Relaxed structures from a DFT study of a Ge dangling bond (backed by three Ge) near the interface of HfO2 on Ge(001)

They can include metastable forms and reference structures, such as a clean host or a free molecule. Learned potentials proposed many of the starting structures, and made any amorphous part.

A reaction's end (Ge88H5Hf37O86, charge +1), relaxed in HSE06 under constraints:
216
Lattice="11.3521 0 0 0 11.3521 0 -0.0988 -0.4446 27.7928" pbc="T T T"
Ge 11.099 8.778 0.43
Ge 0.351 2.436 0.485
Ge 8.202 5.56 0.498
Ge 5.899 7.981 0.475
Ge 2.654 0.038 0.586
Ge 3.192 5.141 0.708
Ge 8.804 11.295 0.669
Ge 5.011 3.321 0.979
Ge 9.852 7.031 1.688
Ge 7.107 9.793 1.721
Ge 4.193 1.294 1.995
Ge 1.424 4.076 1.969
Ge 7.046 4.107 2.048
Ge 4.252 6.953 1.959
Ge 1.31 9.889 1.968
Ge 10.114 1.372 2.081
Ge 11.288 5.611 3.185
Ge 8.502 8.413 3.249
Ge 5.707 11.193 3.24
Ge 2.789 8.426 3.282
Ge 8.543 2.719 3.388
Ge 2.783 2.692 3.471
Ge 5.641 5.583 3.458
Ge 0.033 11.245 3.525
Ge 7.096 1.252 4.719
Ge 9.933 4.224 4.742
Ge 1.373 6.974 4.675
Ge 4.251 9.829 4.709
Ge 4.224 4.134 4.825
Ge 7.113 7.038 4.769
Ge 9.883 9.791 4.773
Ge 1.427 1.299 4.927
Ge 2.786 5.586 6.148
Ge -0.019 8.373 6.141
Ge 5.689 2.694 6.152
Ge 11.327 2.784 6.21
Ge 8.515 5.617 6.185
Ge 5.657 8.428 6.168
Ge 2.886 11.219 6.232
Ge 8.488 11.229 6.175
Ge 4.298 1.313 7.628
Ge 9.893 1.324 7.586
Ge 1.416 4.192 7.615
Ge 7.087 4.151 7.559
Ge 4.207 7.002 7.563
Ge 9.938 7.007 7.625
Ge 1.4 9.786 7.569
Ge 7.085 9.838 7.604
Ge -0.019 -0.124 8.961
Ge 5.698 -0.109 9.041
Ge 2.855 2.758 9
Ge 8.507 2.771 9.005
Ge 0.001 5.59 9.034
Ge 5.633 5.566 8.953
Ge 2.792 8.388 9.013
Ge 8.53 8.457 9.024
Ge 1.404 1.304 10.337
Ge 7.064 7 10.331
Ge 7.116 1.342 10.426
Ge 9.965 4.153 10.435
Ge 4.225 9.815 10.386
Ge 4.237 4.197 10.453
Ge 1.366 7.018 10.489
Ge 9.953 9.867 10.492
Ge 8.536 5.663 11.738
Ge 2.802 -0.095 11.753
Ge 0.032 2.667 11.816
Ge 5.68 2.746 11.819
Ge 5.628 8.366 11.761
Ge 8.584 0.016 11.884
Ge 2.744 5.561 11.887
Ge 0.002 8.453 11.976
Ge 7.283 4.086 13.107
Ge 7.051 9.898 13.06
Ge 4.159 1.36 13.164
Ge 4.196 6.968 13.245
Ge 1.321 4.128 13.303
Ge 9.892 6.993 13.348
Ge 1.48 9.918 13.337
Ge 10.046 1.337 13.42
Ge 5.914 5.636 14.291
Ge 5.506 -0.186 14.423
Ge 10.804 5.08 14.531
Ge 8.191 8.358 14.536
Ge 9.102 3.286 14.582
Ge 3.182 8.73 14.631
Ge 2.617 2.536 14.677
O 6.773 7.216 14.681
Ge 0.272 0.078 14.902
O 4.363 10.012 15.208
O 1.479 1.336 15.509
H 6.325 0.466 15.551
O 5.866 5.192 15.997
H 11.251 5.33 15.96
O 3.515 2.856 16.115
O 2.579 8.46 16.227
O 7.992 8.815 16.236
O 8.658 3.023 16.272
O 10.892 10.779 16.323
O 2.996 5.642 16.358
O 8.456 5.945 16.658
Hf 6.568 7.119 16.837
O -0.001 7.903 17.006
O 4.966 8.102 17.144
O 4.315 0.553 17.331
Hf 7.463 4.187 17.446
Hf 1.809 6.904 17.42
O 8.067 0.502 17.493
O 5.753 3.037 17.508
Hf 3.956 4.404 17.545
Hf 4.012 9.827 17.54
O 2.07 10.656 17.531
Hf 2.407 1.313 17.716
O 0.235 5.638 17.902
Hf 6.195 1.117 17.968
Hf 0.234 9.706 18.031
O 2.189 3.334 18.108
Hf 8.154 9.825 18.15
Hf 9.809 6.718 18.163
O 6.091 10.3 18.208
O 5.806 5.642 18.34
Hf 9.711 1.551 18.516
O 7.573 7.72 18.51
O 0.478 1.224 18.573
O 9.834 8.623 18.797
O 8.285 5.261 18.947
O 2.773 5.677 18.891
O 1.835 8.329 18.886
O 9.843 10.898 18.85
O 8.011 2.716 18.957
O 10.429 3.477 18.963
Hf 0.879 4.273 19.276
O 3.941 9.882 19.553
O 2.867 1.137 19.754
O 5.725 0.988 19.864
O 4.228 3.779 19.886
Hf 6.751 6.453 19.911
O 0.59 10.235 20.043
O 7.736 10.208 20.129
O 10.208 6.139 20.156
Hf 9.035 4.042 20.444
O 5.964 8.185 20.518
O 10.05 1.376 20.607
Hf 5.728 10.264 20.555
Hf 0.983 0.87 20.653
Hf 2.406 9.119 20.722
O 1.232 2.893 20.818
Hf 3.375 5.454 20.844
Hf 4.409 2.105 20.903
O 1.218 5.454 20.999
Hf 9.56 10.427 20.959
O 7.82 5.453 21.307
O 3.335 7.381 21.321
O 5.343 5.802 21.461
O 10.422 3.93 21.906
Hf 10.955 6.774 21.904
O 9.533 8.6 21.891
O 8.039 3.038 22.036
O 4.18 9.585 22.013
O 2.013 10.854 21.98
O 0.891 8.333 22.096
O 5.43 0.354 22.237
O 10.906 -0.13 22.347
O 8.363 0.179 22.384
Hf 5.146 7.79 22.381
O 3.201 1.767 22.477
O 5.319 3.16 22.534
O 3.009 4.429 22.541
Hf 0.978 3.919 22.602
Hf 9.646 1.856 22.723
Hf 6.759 4.52 22.74
O 6.745 9.26 22.737
Hf 3.648 -0.107 23.28
O 9.514 6.458 23.326
O 6.749 6.75 23.342
O 0.344 2.061 23.355
Hf 0.619 9.878 23.413
O 0.619 5.76 23.503
Hf 8.375 8.223 23.623
Hf 6.798 -0.192 23.745
Hf 3.811 3.252 23.969
O 4.592 7.519 24.319
O 2.461 9.845 24.263
O 9.538 3.41 24.428
O 10.363 9.04 24.415
O 9.435 0.953 24.625
O 4.999 10.477 24.632
O 1.808 3.718 24.662
O 7.363 4.65 24.671
O 4.846 4.745 24.817
O 3.056 1.431 24.909
O 6.867 1.586 24.893
O 8.012 9.908 24.879
Hf 9.332 5.409 25.022
O 0.355 -0.179 25.13
Hf 1.085 1.727 25.193
Hf 6.076 6.326 25.25
Hf 1.409 5.751 25.414
O 8.118 7.042 25.448
Hf 3.667 8.876 25.551
Hf 9.776 10.577 25.581
Hf 8.471 2.345 25.731
O 2.181 7.528 25.713
O 10.967 5.748 26.136
H 5.632 1.923 26.316
O 5.24 7.826 26.649
O 11.064 2.368 26.657
H 5.04 2.079 26.809
O 8.616 4.123 26.943
O 2.536 4.93 26.913
H 0.365 7.98 26.93
O 8.594 0.526 27.021
O 3.375 9.969 27.234
O 1.549 0.892 27.618
O 6.716 6.077 27.628
O 9.893 9.703 27.594
